Relaxed surfaces of AuGaZn2Te4 (I-42m)

Miller indices refer to the conventional cell with roughly a = 6.2 Å, c = 12.2 Å. A slab's termination, or an adsorbate's site, needn't be the most stable one. Unless it was free, the lattice is the bulk crystal's, which may come from another functional.

A (110) slab (3 Au, 3 Ga, 12 Te and 6 Zn atoms), relaxed in r2SCAN with the first 8 atoms held:
24
Lattice="7.5095 0 0 -2.4029 7.1146 0 0 0 25.2608" pbc="T T F"
Au 0 0 11.509
Te 2.569 0.918 11.509
Ga 2.553 3.557 11.509
Te 5.059 4.387 11.509
Te 1.293 4.462 13.644
Zn 3.755 0 13.698
Zn -1.201 3.557 13.698
Te 6.249 0.905 13.752
Te 2.581 0.742 6.985
Te 5.229 4.432 6.985
Au 2.957 3.268 7.73
Ga -2.053 6.863 7.753
Zn 3.693 0.033 9.264
Te 6.194 0.944 9.289
Zn 6.257 3.605 9.264
Te 1.257 4.488 9.425
Te 2.514 0.944 15.844
Te 5.017 4.431 15.844
Ga -2.331 7.063 15.873
Au 2.003 3.952 16.181
Zn -0.68 3.396 17.414
Zn 1.671 6.672 17.414
Te 6.359 0.825 18.017
Te 1.294 4.461 18.688

A (102) slab (5 Au, 5 Ga, 20 Te and 10 Zn atoms), relaxed in r2SCAN:
40
Lattice="6.1925 0 0 0 17.3857 0 0 0 23.0431" pbc="T T F"
Te 1.335 6.463 6.642
Te 1.639 2.297 6.937
Te 1.654 14.931 7.015
Te 1.583 10.642 7.28
Au 0.595 17.326 7.528
Zn 0.287 4.314 7.745
Zn 0.384 12.88 7.936
Ga 0.481 8.416 8.077
Zn 3.008 2.146 9.14
Te 4.536 17.345 9.125
Au 2.237 6.598 9.171
Ga 3.001 15.204 9.223
Te 4.425 4.418 9.356
Zn 3.126 10.752 9.428
Te 4.504 12.989 9.427
Te 4.547 8.51 9.55
Te 1.353 2.142 11.347
Zn 6.018 17.334 11.276
Te 1.546 15.281 11.447
Ga 5.937 4.281 11.522
Au 0.127 12.974 11.522
Te 1.546 10.668 11.596
Te 1.353 6.421 11.696
Zn 6.018 8.615 11.767
Te 4.547 0.053 13.493
Te 4.504 12.96 13.616
Zn 3.126 15.196 13.616
Te 4.425 4.145 13.687
Ga 3.001 10.744 13.82
Au 2.237 1.965 13.872
Zn 3.008 6.417 13.903
Te 4.536 8.603 13.918
Ga 0.481 0.147 14.967
Zn 0.384 13.068 15.107
Zn 0.287 4.249 15.298
Au 0.595 8.623 15.515
Te 1.583 15.307 15.763
Te 1.654 11.018 16.028
Te 1.639 6.266 16.106
Te 1.335 2.1 16.401

A (101) slab (6 Au, 6 Ga, 24 Te and 12 Zn atoms), relaxed in r2SCAN:
48
Lattice="6.1925 0 0 0 13.6828 0 0 0 30.8261" pbc="T T F"
Te 4.714 4.934 7.705
Te 1.81 11.432 7.701
Au 0.029 13.208 8.126
Zn 3.346 3.338 9.039
Te 1.627 7.445 9.091
Zn 0.413 9.716 9.113
Te 4.381 0.838 9.327
Ga 6.077 5.588 9.773
Ga 3.017 12.307 9.881
Te 1.303 3.432 10.557
Te 4.526 10.224 10.564
Zn 3.025 8.074 11.225
Zn 6.119 1.27 11.316
Te 4.695 6.18 11.952
Te 1.536 12.968 11.965
Au 3.082 4.065 12.493
Au 6.166 10.829 12.648
Te 4.631 1.969 13.392
Te 1.576 8.755 13.354
Zn 3.067 13.612 14.046
Zn 6.18 6.751 14.068
Te 1.523 4.693 14.729
Te 4.571 11.545 14.763
Ga 6.182 2.66 15.424
Ga 3.086 9.457 15.402
Te 1.475 0.571 16.063
Te 4.619 7.424 16.097
Zn 3.084 5.365 16.758
Zn 6.164 12.188 16.78
Te 1.534 10.147 17.435
Te 4.672 3.362 17.472
Au 3.07 1.287 18.178
Au 6.178 8.052 18.333
Te 1.599 5.936 18.874
Te 4.632 12.831 18.861
Zn 3.023 10.846 19.51
Zn 6.121 4.043 19.601
Te 1.43 1.893 20.262
Te 4.4 8.685 20.269
Ga 6.113 13.493 20.945
Ga 2.981 6.528 21.054
Te 1.285 11.279 21.499
Zn 3.51 2.4 21.713
Te 4.724 4.671 21.735
Zn 0.25 8.778 21.787
Au 3.125 12.591 22.7
Te 4.907 0.685 23.125
Te 1.618 7.183 23.121

A (001) slab (3 Au, 3 Ga, 12 Te and 6 Zn atoms), relaxed in r2SCAN:
24
Lattice="6.1925 0 0 0 6.1925 0 0 0 32.562" pbc="T T F"
Te 1.847 1.48 8.542
Te 4.345 4.713 8.542
Zn 0 3.096 8.587
Au 0 0 9.951
Ga 3.096 3.096 10.246
Te 4.654 1.566 11.724
Te 1.538 4.627 11.724
Zn 3.096 0 13.211
Zn 0 3.096 13.245
Te 1.517 1.508 14.728
Te 4.675 4.684 14.728
Ga 0 0 16.281
Au 3.096 3.096 16.281
Te 4.675 1.508 17.834
Te 1.517 4.684 17.834
Zn 0 3.096 19.317
Zn 3.096 0 19.351
Te 1.538 1.566 20.838
Te 4.654 4.627 20.838
Ga 3.096 3.096 22.316
Au 0 0 22.611
Te 4.345 1.48 24.02
Zn 0 3.096 23.975
Te 1.847 4.713 24.02
